Relaxed structures from a DFT study of gaseous SiH3(NEtMe); name: (ethylmethylamino)silane

They can include metastable forms and fragments. An ion may have rearranged or come apart. Learned potentials proposed many of the starting structures.

The neutral form of SiH3(NEtMe) (3 C, 11 H, 1 N and 1 Si atoms, singlet), relaxed in ωB97X-D3(BJ):
16
pbc="F F F"
Si 1.168 0.597 -1.442
H 1.867 -0.696 -1.721
H 0.689 1.121 -2.749
H 2.167 1.513 -0.831
C 0.223 -0.965 1.635
C 0.024 0.441 1.065
N -0.175 0.49 -0.378
C -1.446 -0.029 -0.848
H -0.652 -1.606 1.446
H 1.102 -1.45 1.182
H 0.378 -0.925 2.725
H 0.901 1.063 1.311
H -0.844 0.921 1.555
H -1.557 -1.121 -0.709
H -2.281 0.464 -0.318
H -1.564 0.182 -1.923

The cation of SiH3(NEtMe) (3 C, 11 H, 1 N and 1 Si atoms, charge +1, doublet), relaxed in ωB97X-D3(BJ):
16
pbc="F F F"
Si 1.361 1.01 -0.973
H 2.486 0.543 -0.147
H 1.206 0.307 -2.262
H 1.23 2.475 -1.083
C 0.19 -1.801 0.636
C -0.067 -0.359 1.109
N -0.139 0.524 -0.039
C -1.439 0.946 -0.496
H -0.623 -2.156 -0.013
H 1.146 -1.886 0.096
H 0.24 -2.451 1.522
H 0.769 -0.021 1.743
H -1.006 -0.29 1.678
H -2.103 0.068 -0.578
H -1.877 1.619 0.264
H -1.374 1.471 -1.458
